Relaxed point defects in SrSb2Ag3 (P-3m1)

Each is one defect in a periodic cell, named by the atoms that it adds and removes. Nearby atoms may have rearranged, and its site needn't be the most stable one. Unless it was free, the lattice is the bulk crystal's, which may come from another functional.

One Sr vacancy (Ag24Sb16Sr7), relaxed in r2SCAN:
47
Lattice="4.6657 8.0812 0 4.6657 -8.0812 0 0 0 -15.7284" pbc="T T T"
Sr 4.725 0.187 -15.7
Sb 7.289 -1.072 -13.947
Sb 4.801 2.885 -13.791
Sb 4.786 -5.199 -13.659
Sb 2.431 -1.22 -13.716
Ag 5.014 -2.337 -12.911
Ag 2.602 1.523 -12.83
Ag 6.957 1.485 -12.726
Ag 4.674 5.441 -12.72
Ag 0.151 0.192 -12.598
Ag 2.66 -3.763 -12.085
Ag 6.946 -3.989 -11.493
Ag 4.681 0.087 -11.33
Ag 7.233 -1.164 -11.009
Ag 4.885 2.929 -10.865
Ag 4.625 -5.479 -10.757
Ag 2.195 -1.197 -10.802
Sb 4.729 -2.582 -9.977
Sb 2.445 1.479 -9.859
Sb 6.997 1.374 -9.792
Sb 4.67 5.513 -9.801
Sr 2.389 -3.966 -7.963
Sr 0.08 0.136 -7.864
Sr 2.385 4.128 -7.864
Sr 4.704 0.084 -7.765
Sb 4.726 -5.226 -5.869
Sb 2.359 -1.336 -5.936
Sb 7.106 -1.281 -5.927
Sb 4.732 2.803 -5.751
Ag 2.276 1.265 -4.971
Ag 4.761 -2.387 -4.863
Ag 7.199 1.301 -4.926
Ag 4.709 5.681 -4.719
Ag 2.402 -3.985 -4.398
Ag 2.406 4.019 -4.235
Ag 4.744 0.421 -3.643
Ag 4.758 -7.856 -3.13
Ag 2.475 -1.315 -3.002
Ag 7.042 -1.314 -3.008
Ag 4.685 -5.067 -2.898
Ag 4.802 3.172 -2.818
Sb 2.438 1.544 -2.069
Sb 7.062 1.494 -2.012
Sb 4.766 -2.482 -1.937
Sb 4.76 5.775 -1.781
Sr 2.467 -3.896 -0.028
Sr 2.418 4.185 0
